Relaxed structures from a DFT study of Cl substituting for Ni at the Σ5 (210)[001] symmetric tilt grain boundary in fluorite NiSi2

They can include metastable forms and reference structures, such as a clean host or a free molecule. Learned potentials proposed many of the starting structures, and made any amorphous part.

A periodic cell (ClNi83Si168), relaxed in r2SCAN with the first 42 atoms held:
252
Lattice="10.7722 0 0 5.3861 12.0437 0 0 0 25.7388" pbc="T T T"
Si 12.147 4.046 0.102
Si 4.014 4.057 0.12
Ni 2.696 5.966 0.09
Si 9.455 10.068 0.102
Si 12.093 10.079 0.12
Ni 10.775 11.988 0.09
Si 9.263 4.115 0.163
Si 6.57 10.136 0.163
Si 6.797 3.93 0.279
Si 14.876 9.952 0.279
Ni 10.621 0.058 0.409
Ni 7.928 6.08 0.409
Si 1.195 1.73 1.262
Si 4.316 1.717 1.298
Si 9.155 1.817 1.287
Si 12.395 7.739 1.298
Si 6.462 7.84 1.287
Si 9.274 7.751 1.262
Ni 6.696 1.787 1.36
Ni 4.003 7.809 1.36
Ni 10.716 3.628 1.915
Ni 8.023 9.65 1.915
Ni 5.268 3.761 1.99
Ni 13.347 9.783 1.99
Si 3.988 5.501 23.761
Si 6.817 5.533 23.784
Si 9.336 5.643 23.813
Si 12.13 5.596 23.805
Si 12.068 11.523 23.761
Si 9.437 11.618 23.805
Si 14.896 11.555 23.784
Si 6.643 11.665 23.813
Ni 5.478 3.757 24.126
Ni 10.667 3.772 24.136
Ni 7.974 9.794 24.136
Ni 13.557 9.779 24.126
Si 9.615 1.795 24.716
Si 6.922 7.817 24.716
Si 6.573 1.77 24.83
Si 3.88 7.792 24.83
Si 2.765 2.062 25.245
Si 10.844 8.084 25.245
Si 12.139 5.441 2.287
Si 9.372 5.47 2.349
Si 3.98 5.638 2.272
Si 9.446 11.462 2.308
Si 12.062 11.662 2.287
Si 6.718 5.471 2.415
Si 6.676 11.49 2.354
Si 14.798 11.494 2.417
Ni 2.697 1.202 3.011
Ni 10.785 7.226 3.003
Ni 8.149 1.21 3.215
Ni 5.451 7.241 3.193
Si 6.715 2.984 3.586
Si 12.104 2.996 3.639
Si 9.432 9.036 3.616
Si 14.791 9.014 3.588
Si 4.009 3.014 3.679
Si 9.448 3.007 3.727
Si 6.747 9.042 3.706
Si 12.083 9.052 3.683
Ni 2.652 4.856 4.116
Ni 10.741 10.887 4.149
Ni 8.105 4.833 4.187
Ni 5.4 10.855 4.194
Si 1.378 0.575 4.826
Si 4.019 0.596 4.823
Si 4.011 6.609 4.821
Si 9.465 6.602 4.812
Si 12.11 6.623 4.808
Si 6.739 0.572 4.877
Si 9.451 0.566 4.899
Si 6.775 6.604 4.85
Ni 8.149 8.413 5.43
Ni 5.384 2.364 5.468
Ni 10.818 2.358 5.491
Ni 13.445 8.406 5.471
Si 4.023 4.2 5.939
Si 6.739 4.171 5.967
Si 9.447 4.185 5.997
Si 12.136 4.202 5.957
Si 6.757 10.209 5.99
Si 9.452 10.236 5.991
Si 12.109 10.242 5.99
Si 14.813 10.207 5.987
Ni 5.367 5.973 6.58
Ni 10.806 5.976 6.612
Ni 8.092 11.993 6.635
Ni 13.472 11.984 6.683
Si 6.73 7.769 7.138
Si 4.032 7.773 7.244
Si 9.489 7.796 7.173
Si 1.353 1.717 7.257
Si 4.072 1.725 7.251
Si 6.728 1.74 7.286
Si 9.449 1.722 7.261
Si 12.118 7.797 7.266
Ni 2.699 3.549 7.704
Ni 5.409 9.574 7.743
Ni 8.096 3.553 7.757
Ni 10.785 9.626 7.77
Si 6.724 5.327 8.341
Si 4.008 5.363 8.343
Si 9.458 5.339 8.392
Si 12.147 5.345 8.384
Si 6.758 11.363 8.424
Si 9.422 11.383 8.446
Si 14.804 11.323 8.476
Si 12.153 11.355 8.506
Ni 8.11 7.151 8.837
Ni 13.452 7.151 9.046
Ni 5.399 1.09 9.085
Ni 10.785 1.061 9.072
Si 1.378 2.904 9.521
Si 4.05 2.926 9.519
Si 9.437 2.888 9.546
Si 6.773 8.94 9.506
Si 9.405 8.968 9.537
Si 4.067 8.968 9.619
Si 6.747 2.955 9.662
Si 12.063 8.963 9.665
Ni 5.318 4.751 10.057
Ni 10.845 4.677 10.159
Ni 8.079 10.766 10.25
Ni 13.477 10.701 10.28
Si 6.767 6.524 10.581
Si 9.242 6.408 10.802
Si 4.034 6.523 10.824
Si 12.116 6.519 10.835
Si 1.307 0.51 10.944
Si 4.114 0.486 10.928
Si 6.727 0.407 10.955
Si 9.488 0.362 10.953
Ni 8.156 2.243 11.298
Ni 2.69 2.316 11.292
Ni 10.586 8.178 11.275
Ni 5.492 8.256 11.259
Si 3.976 4.19 11.844
Si 9.308 4.2 11.801
Si 6.519 10.235 11.84
Si 12.151 4.215 11.985
Si 9.555 10.208 11.973
Si 13.38 9.914 12.383
Cl 6.537 5.023 12.756
Ni 2.703 5.976 12.807
Ni 10.78 11.968 12.937
Si 9.615 1.834 13.034
Si 6.654 1.915 13.017
Si 4.018 7.93 12.984
Si 12.135 7.9 12.977
Si 4.255 2.044 13.062
Si 6.892 8.066 13.057
Si 1.27 2.051 13.155
Si 9.29 8.065 13.199
Ni 5.593 11.922 13.256
Si 14.956 10.286 14.129
Si 9.696 4.205 14.167
Si 7.02 10.225 14.176
Ni 9.458 10.204 14.246
Si 11.836 10.246 14.183
Ni 12.163 4.215 14.272
Si 3.739 4.273 14.296
Si 7.237 4.467 14.623
Ni 2.819 2.216 14.845
Ni 8.151 2.377 14.787
Ni 5.433 8.392 14.823
Ni 10.892 8.208 14.868
Si 6.702 0.543 15.142
Si 4.096 0.328 15.166
Si 9.485 0.518 15.228
Si 12.197 6.355 15.202
Si 4.025 6.582 15.238
Si 1.372 0.522 15.311
Si 9.377 6.529 15.344
Si 6.767 6.647 15.463
Ni 13.444 10.821 15.877
Ni 5.348 4.784 15.964
Ni 10.714 4.777 16.126
Ni 8.009 10.798 16.116
Si 1.378 2.994 16.482
Si 9.468 9.036 16.496
Si 14.811 9.04 16.539
Si 4.051 2.95 16.6
Si 6.722 2.951 16.57
Si 9.417 2.98 16.629
Si 12.137 8.996 16.573
Si 6.714 9.022 16.652
Ni 5.42 1.114 17.015
Ni 13.503 7.18 17.049
Ni 10.753 1.147 17.068
Ni 8.091 7.228 17.196
Si 12.144 11.421 17.713
Si 14.768 11.437 17.713
Si 4.032 5.396 17.759
Si 6.705 5.437 17.777
Si 9.401 5.427 17.81
Si 12.127 5.43 17.775
Si 6.7 11.449 17.793
Si 9.435 11.439 17.762
Ni 2.685 3.61 18.384
Ni 8.016 3.62 18.394
Ni 5.322 9.651 18.393
Ni 10.799 9.655 18.377
Si 1.326 1.812 18.883
Si 4.057 1.783 18.871
Si 6.701 1.774 18.888
Si 9.409 1.805 18.887
Si 4.012 7.815 18.898
Si 12.133 7.818 18.881
Si 6.701 7.851 18.948
Si 9.447 7.862 18.933
Ni 8.067 0.022 19.521
Ni 5.361 6.047 19.543
Ni 2.697 0.044 19.552
Ni 10.787 6.065 19.57
Si 9.413 4.276 20.133
Si 6.722 10.301 20.135
Si 4.014 4.239 20.178
Si 6.704 4.256 20.162
Si 12.116 4.252 20.17
Si 9.429 10.284 20.161
Si 12.109 10.272 20.174
Si 14.778 10.28 20.155
Ni 10.741 2.439 20.643
Ni 5.371 2.411 20.653
Ni 13.45 8.437 20.663
Ni 8.06 8.479 20.671
Si 6.73 0.638 21.317
Si 1.349 0.694 21.342
Si 9.399 0.655 21.309
Si 4.026 6.66 21.33
Si 6.713 6.682 21.32
Si 4.005 0.67 21.378
Si 9.429 6.718 21.351
Si 12.091 6.691 21.387
Ni 8.075 4.923 21.912
Ni 5.38 10.944 21.907
Ni 2.678 4.894 21.962
Ni 10.759 10.923 21.954
Si 6.744 3.053 22.433
Si 9.394 3.092 22.418
Si 6.698 9.12 22.429
Si 14.825 9.077 22.436
Si 4.041 3.043 22.519
Si 12.077 3.08 22.515
Si 9.392 9.11 22.527
Si 12.118 9.071 22.52
Ni 2.653 1.308 23.14
Ni 8.068 1.267 23.117
Ni 5.375 7.289 23.119
Ni 10.735 7.331 23.143

A periodic cell (ClNi83Si168), relaxed in r2SCAN with the first 42 atoms held:
252
Lattice="10.7722 0 0 5.3861 12.0437 0 0 0 25.7388" pbc="T T T"
Si 12.147 4.046 0.102
Si 4.014 4.057 0.12
Ni 2.696 5.966 0.09
Si 9.455 10.068 0.102
Si 12.093 10.079 0.12
Ni 10.775 11.988 0.09
Si 9.263 4.115 0.163
Si 6.57 10.136 0.163
Si 6.797 3.93 0.279
Si 14.876 9.952 0.279
Ni 10.621 0.058 0.409
Ni 7.928 6.08 0.409
Si 1.195 1.73 1.262
Si 4.316 1.717 1.298
Si 9.155 1.817 1.287
Si 12.395 7.739 1.298
Si 6.462 7.84 1.287
Si 9.274 7.751 1.262
Ni 6.696 1.787 1.36
Ni 4.003 7.809 1.36
Ni 10.716 3.628 1.915
Ni 8.023 9.65 1.915
Ni 5.268 3.761 1.99
Ni 13.347 9.783 1.99
Si 3.988 5.501 23.761
Si 6.817 5.533 23.784
Si 9.336 5.643 23.813
Si 12.13 5.596 23.805
Si 12.068 11.523 23.761
Si 9.437 11.618 23.805
Si 14.896 11.555 23.784
Si 6.643 11.665 23.813
Ni 5.478 3.757 24.126
Ni 10.667 3.772 24.136
Ni 7.974 9.794 24.136
Ni 13.557 9.779 24.126
Si 9.615 1.795 24.716
Si 6.922 7.817 24.716
Si 6.573 1.77 24.83
Si 3.88 7.792 24.83
Si 2.765 2.062 25.245
Si 10.844 8.084 25.245
Si 12.136 5.443 2.299
Si 9.372 5.471 2.347
Si 3.983 5.641 2.282
Si 9.441 11.469 2.302
Si 12.062 11.662 2.29
Si 6.719 5.472 2.412
Si 6.679 11.495 2.354
Si 14.797 11.495 2.419
Ni 2.697 1.209 3.01
Ni 10.775 7.231 3.004
Ni 8.153 1.219 3.218
Ni 5.461 7.245 3.197
Si 6.712 2.99 3.589
Si 12.114 3.009 3.643
Si 9.423 9.038 3.635
Si 14.801 9.022 3.574
Si 4.003 3.028 3.683
Si 9.456 3.014 3.732
Si 6.753 9.046 3.723
Si 12.07 9.063 3.666
Ni 2.652 4.87 4.138
Ni 10.727 10.899 4.146
Ni 8.103 4.839 4.183
Ni 5.409 10.866 4.194
Si 1.383 0.59 4.834
Si 4.008 0.611 4.835
Si 4.024 6.619 4.829
Si 9.456 6.613 4.816
Si 12.101 6.635 4.811
Si 6.725 0.586 4.864
Si 9.467 0.585 4.896
Si 6.785 6.614 4.859
Ni 13.446 8.428 5.426
Ni 5.362 2.38 5.476
Ni 10.845 2.379 5.501
Ni 8.144 8.417 5.478
Si 4.023 4.22 5.969
Si 6.736 4.183 5.958
Si 9.458 4.197 5.982
Si 12.149 4.225 5.997
Si 6.761 10.235 6.001
Si 14.815 10.216 5.977
Si 9.441 10.267 5.994
Si 12.109 10.252 5.973
Ni 5.392 5.989 6.596
Ni 10.783 5.995 6.617
Ni 8.082 12.029 6.652
Ni 13.471 11.996 6.661
Si 6.715 1.738 7.249
Si 9.46 1.729 7.249
Si 4.05 7.806 7.185
Si 6.747 7.78 7.206
Si 9.48 7.809 7.229
Si 12.11 7.824 7.209
Si 1.37 1.77 7.291
Si 4.053 1.777 7.301
Ni 8.104 3.547 7.713
Ni 5.409 9.601 7.745
Ni 2.715 3.608 7.78
Ni 10.785 9.652 7.752
Si 6.784 5.368 8.329
Si 4.071 5.376 8.396
Si 9.436 5.356 8.384
Si 12.119 5.386 8.414
Si 6.763 11.389 8.448
Si 9.427 11.407 8.445
Si 12.15 11.387 8.485
Si 14.814 11.365 8.45
Ni 13.459 7.202 8.931
Ni 8.117 7.17 8.975
Ni 5.391 1.113 9.085
Ni 10.784 1.097 9.081
Si 6.739 2.925 9.542
Si 9.416 2.899 9.538
Si 6.768 8.986 9.528
Si 1.359 2.967 9.587
Si 4.075 9.001 9.603
Si 9.481 8.981 9.569
Si 12.13 9.013 9.599
Si 4.057 3.007 9.675
Ni 5.507 4.787 10.083
Ni 10.73 4.722 10.181
Ni 13.501 10.775 10.243
Ni 8.12 10.755 10.256
Si 4.068 6.611 10.644
Si 6.821 6.532 10.787
Si 1.296 0.497 10.948
Si 4.084 0.509 10.931
Si 9.365 6.513 10.857
Si 12.298 6.458 10.861
Si 6.689 0.42 10.954
Si 9.475 0.432 10.955
Ni 2.637 2.286 11.31
Ni 8.073 2.324 11.311
Ni 10.781 8.206 11.256
Ni 5.482 8.291 11.28
Si 9.378 4.222 11.899
Si 6.914 4.278 11.864
Si 6.559 10.255 11.863
Si 12.228 4.282 11.984
Si 9.601 10.185 11.959
Si 13.336 10.042 12.345
Cl 4.284 4.994 12.731
Ni 10.755 11.956 12.94
Si 4.14 1.925 13.047
Si 9.588 1.888 13.029
Si 6.556 1.982 13.048
Si 6.916 7.87 13.048
Si 12.321 7.904 12.986
Si 3.949 8.049 12.986
Si 9.374 7.996 13.13
Si 1.262 2.055 13.158
Ni 5.525 11.962 13.289
Ni 8.2 5.843 13.434
Si 14.946 10.287 14.111
Ni 9.475 10.125 14.248
Si 6.98 10.175 14.17
Si 11.847 10.243 14.171
Si 9.633 4.141 14.255
Si 6.835 4.174 14.281
Ni 12.028 4.154 14.275
Si 3.45 4.449 14.573
Ni 8.131 2.315 14.799
Ni 10.964 8.155 14.823
Ni 5.431 8.384 14.799
Ni 2.811 2.248 14.87
Si 4.105 0.325 15.098
Si 6.703 0.496 15.181
Si 9.48 0.494 15.244
Si 1.359 0.52 15.283
Si 12.214 6.283 15.272
Si 6.775 6.535 15.268
Si 9.455 6.514 15.343
Si 4.061 6.642 15.417
Ni 13.457 10.774 15.889
Ni 5.378 4.764 15.962
Ni 8.02 10.804 16.069
Ni 10.67 4.732 16.177
Si 9.474 9.001 16.432
Si 1.351 2.967 16.521
Si 4.075 2.924 16.612
Si 6.741 2.946 16.575
Si 9.382 2.932 16.641
Si 4.039 9.013 16.552
Si 6.712 9.009 16.613
Si 12.134 8.971 16.58
Ni 5.419 1.094 17.016
Ni 10.754 1.119 17.08
Ni 8.06 7.191 17.085
Ni 13.478 7.178 17.149
Si 6.718 5.403 17.747
Si 12.133 11.391 17.706
Si 14.771 11.414 17.714
Si 4.048 5.394 17.772
Si 9.366 5.416 17.822
Si 12.119 5.406 17.792
Si 6.714 11.424 17.776
Si 9.419 11.426 17.75
Ni 2.705 3.601 18.388
Ni 8.017 3.593 18.41
Ni 5.332 9.631 18.383
Ni 10.768 9.631 18.358
Si 1.331 1.799 18.884
Si 4.058 1.763 18.877
Si 6.693 1.754 18.888
Si 9.407 1.778 18.9
Si 4.019 7.816 18.944
Si 6.716 7.824 18.896
Si 9.412 7.835 18.883
Si 12.112 7.815 18.919
Ni 5.379 6.034 19.536
Ni 13.441 12.038 19.514
Ni 2.691 0.032 19.552
Ni 10.762 6.056 19.572
Si 9.407 4.26 20.141
Si 6.72 10.29 20.127
Si 4.023 4.231 20.187
Si 6.703 4.24 20.165
Si 12.115 4.245 20.168
Si 9.422 10.273 20.152
Si 12.091 10.251 20.166
Si 14.782 10.264 20.15
Ni 10.745 2.428 20.643
Ni 8.056 8.46 20.645
Ni 5.37 2.396 20.659
Ni 13.444 8.438 20.687
Si 6.728 0.625 21.317
Si 9.396 0.642 21.304
Si 1.351 0.684 21.344
Si 4.031 6.657 21.326
Si 6.716 6.672 21.315
Si 4 0.659 21.378
Si 9.422 6.71 21.354
Si 12.081 6.687 21.384
Ni 8.072 4.912 21.917
Ni 5.379 10.937 21.904
Ni 2.675 4.895 21.959
Ni 10.754 10.915 21.952
Si 6.742 3.044 22.435
Si 9.396 3.085 22.419
Si 6.703 9.114 22.418
Si 14.825 9.075 22.444
Si 4.04 3.041 22.521
Si 12.077 3.077 22.515
Si 9.386 9.102 22.515
Si 12.115 9.069 22.529
Ni 2.653 1.306 23.141
Ni 8.07 1.262 23.114
Ni 5.377 7.287 23.116
Ni 10.731 7.329 23.143

A periodic cell (ClNi83Si168), relaxed in r2SCAN with the first 42 atoms held:
252
Lattice="10.7722 0 0 5.3861 12.0437 0 0 0 25.7388" pbc="T T T"
Si 12.147 4.046 0.102
Si 4.014 4.057 0.12
Ni 2.696 5.966 0.09
Si 9.455 10.068 0.102
Si 12.093 10.079 0.12
Ni 10.775 11.988 0.09
Si 9.263 4.115 0.163
Si 6.57 10.136 0.163
Si 6.797 3.93 0.279
Si 14.876 9.952 0.279
Ni 10.621 0.058 0.409
Ni 7.928 6.08 0.409
Si 1.195 1.73 1.262
Si 4.316 1.717 1.298
Si 9.155 1.817 1.287
Si 12.395 7.739 1.298
Si 6.462 7.84 1.287
Si 9.274 7.751 1.262
Ni 6.696 1.787 1.36
Ni 4.003 7.809 1.36
Ni 10.716 3.628 1.915
Ni 8.023 9.65 1.915
Ni 5.268 3.761 1.99
Ni 13.347 9.783 1.99
Si 3.988 5.501 23.761
Si 6.817 5.533 23.784
Si 9.336 5.643 23.813
Si 12.13 5.596 23.805
Si 12.068 11.523 23.761
Si 9.437 11.618 23.805
Si 14.896 11.555 23.784
Si 6.643 11.665 23.813
Ni 5.478 3.757 24.126
Ni 10.667 3.772 24.136
Ni 7.974 9.794 24.136
Ni 13.557 9.779 24.126
Si 9.615 1.795 24.716
Si 6.922 7.817 24.716
Si 6.573 1.77 24.83
Si 3.88 7.792 24.83
Si 2.765 2.062 25.245
Si 10.844 8.084 25.245
Si 12.138 5.445 2.303
Si 3.982 5.641 2.288
Si 6.681 11.498 2.35
Si 9.446 11.464 2.31
Si 12.064 11.665 2.289
Si 6.724 5.473 2.419
Si 9.375 5.474 2.353
Si 14.796 11.502 2.415
Ni 2.702 1.209 3.02
Ni 10.783 7.233 3.012
Ni 8.151 1.225 3.218
Ni 5.462 7.239 3.215
Si 6.716 2.999 3.597
Si 12.113 3.012 3.647
Si 9.422 9.036 3.638
Si 14.802 9.02 3.591
Si 4.008 3.033 3.691
Si 9.458 3.018 3.736
Si 6.752 9.049 3.726
Si 12.094 9.051 3.695
Ni 2.649 4.87 4.146
Ni 10.739 10.89 4.149
Ni 8.112 4.843 4.194
Ni 5.408 10.879 4.178
Si 1.386 0.592 4.847
Si 4.025 0.606 4.842
Si 9.467 6.618 4.832
Si 12.105 6.638 4.832
Si 6.73 0.588 4.871
Si 9.47 0.596 4.898
Si 4.04 6.593 4.858
Si 6.776 6.597 4.888
Ni 5.377 2.384 5.484
Ni 10.842 2.394 5.507
Ni 8.134 8.413 5.478
Ni 13.479 8.406 5.489
Si 4.024 4.212 5.982
Si 6.757 4.18 5.988
Si 9.458 4.212 6.007
Si 12.151 4.237 6.01
Si 6.757 10.243 5.988
Si 9.457 10.247 5.999
Si 14.831 10.237 5.976
Si 12.125 10.25 5.978
Ni 5.396 5.94 6.651
Ni 10.795 6.017 6.659
Ni 8.1 12.013 6.669
Ni 13.477 12.012 6.668
Si 4.079 7.736 7.241
Si 6.733 7.743 7.209
Si 9.449 7.807 7.244
Si 1.387 1.777 7.279
Si 4.056 1.786 7.289
Si 6.743 1.776 7.272
Si 9.464 1.758 7.264
Si 12.167 7.793 7.297
Ni 5.418 9.604 7.742
Ni 2.716 3.619 7.786
Ni 8.115 3.587 7.764
Ni 10.812 9.633 7.76
Si 9.451 5.371 8.421
Si 12.144 5.384 8.449
Si 9.47 11.421 8.449
Si 6.727 5.343 8.475
Si 4.106 5.353 8.5
Si 6.807 11.406 8.505
Si 12.141 11.421 8.476
Si 14.817 11.409 8.462
Ni 10.816 1.097 9.049
Ni 8.045 7.166 9.022
Ni 5.404 1.162 9.071
Ni 13.546 7.149 9.127
Si 6.963 9.092 9.399
Si 14.661 9.082 9.411
Si 1.355 2.941 9.588
Si 9.478 2.928 9.562
Si 6.768 2.969 9.633
Si 9.511 8.977 9.55
Si 12.13 9.017 9.607
Si 4.042 2.999 9.652
Ni 10.793 4.732 10.255
Ni 5.424 4.759 10.321
Ni 8.237 10.761 10.338
Ni 13.454 10.799 10.258
Si 9.489 6.564 10.692
Si 6.731 0.49 10.942
Si 4.145 0.557 10.911
Si 12.187 6.468 10.909
Si 1.284 0.398 11.03
Si 9.545 0.418 10.984
Cl 5.421 9.207 10.973
Si 7.145 6.055 11.142
Si 3.865 6.254 11.087
Ni 2.631 2.249 11.274
Ni 8.178 2.287 11.264
Ni 10.802 8.26 11.262
Si 8.985 4.414 11.794
Si 10.064 10.34 11.919
Si 12.308 4.21 11.974
Si 13.417 9.87 12.33
Si 5.308 3.938 12.41
Si 7.835 9.781 12.414
Si 6.923 7.635 12.908
Si 3.931 7.792 12.902
Si 4.075 1.948 13.019
Si 6.747 2.017 12.998
Ni 5.487 0.117 13.095
Si 9.468 2.016 13.076
Si 12.152 7.897 13.062
Si 1.354 2.061 13.172
Ni 13.355 5.95 13.151
Si 9.455 7.971 13.153
Ni 10.785 0.2 13.4
Ni 8.284 5.907 13.627
Si 14.921 10.364 14.081
Si 9.727 4.167 14.157
Si 3.777 4.257 14.227
Si 6.817 4.279 14.238
Ni 9.495 10.213 14.156
Si 11.877 10.274 14.17
Si 6.635 10.397 14.225
Ni 12.081 4.131 14.252
Ni 5.409 8.353 14.592
Ni 2.844 2.245 14.899
Ni 8.067 2.423 14.865
Ni 10.904 8.262 14.897
Si 4.084 0.33 15.157
Si 6.722 0.558 15.191
Si 12.14 6.343 15.224
Si 3.985 6.587 15.184
Si 1.36 0.587 15.334
Si 9.412 0.598 15.278
Si 6.771 6.586 15.293
Si 9.492 6.562 15.445
Ni 5.333 4.838 15.948
Ni 13.47 10.814 15.883
Ni 7.965 10.797 16.047
Ni 10.712 4.758 16.157
Si 4.043 8.989 16.435
Si 1.369 2.999 16.503
Si 6.686 8.976 16.495
Si 9.423 9.052 16.456
Si 4.065 2.989 16.611
Si 6.689 3.024 16.569
Si 9.385 2.992 16.639
Si 12.155 9.016 16.583
Ni 5.401 1.124 17.013
Ni 13.493 7.167 17.028
Ni 10.746 1.169 17.095
Ni 8.039 7.214 17.118
Si 6.688 5.433 17.737
Si 9.394 11.439 17.723
Si 12.128 11.419 17.695
Si 14.779 11.437 17.698
Si 4.029 5.41 17.753
Si 9.367 5.429 17.798
Si 12.137 5.425 17.784
Si 6.695 11.449 17.771
Ni 5.326 9.622 18.292
Ni 10.762 9.659 18.349
Ni 2.701 3.617 18.393
Ni 7.997 3.628 18.399
Si 1.328 1.819 18.89
Si 4.05 1.778 18.875
Si 6.691 1.774 18.88
Si 9.391 1.811 18.897
Si 4.009 7.808 18.869
Si 6.698 7.84 18.898
Si 12.121 7.826 18.862
Si 9.406 7.865 18.889
Ni 2.686 0.039 19.543
Ni 8.057 0.012 19.5
Ni 5.361 6.043 19.535
Ni 10.763 6.077 19.545
Si 9.402 4.28 20.135
Si 6.707 10.285 20.087
Si 14.784 10.266 20.101
Si 4.023 4.24 20.184
Si 6.692 4.257 20.165
Si 12.106 4.263 20.165
Si 9.419 10.283 20.153
Si 12.089 10.267 20.159
Ni 10.736 2.447 20.641
Ni 13.447 8.438 20.638
Ni 8.046 8.474 20.646
Ni 5.37 2.4 20.655
Si 6.73 0.629 21.311
Si 1.342 0.693 21.337
Si 9.394 0.651 21.296
Si 4.025 6.665 21.321
Si 6.706 6.684 21.311
Si 9.421 6.722 21.342
Si 3.997 0.661 21.371
Si 12.082 6.694 21.372
Ni 8.07 4.925 21.912
Ni 5.372 10.934 21.871
Ni 2.672 4.9 21.956
Ni 10.755 10.919 21.952
Si 6.743 3.05 22.432
Si 9.391 3.095 22.419
Si 6.697 9.121 22.417
Si 14.817 9.077 22.422
Si 4.038 3.044 22.518
Si 12.074 3.081 22.514
Si 9.382 9.107 22.515
Si 12.122 9.072 22.512
Ni 2.65 1.307 23.137
Ni 8.071 1.265 23.111
Ni 5.373 7.29 23.116
Ni 10.734 7.332 23.136
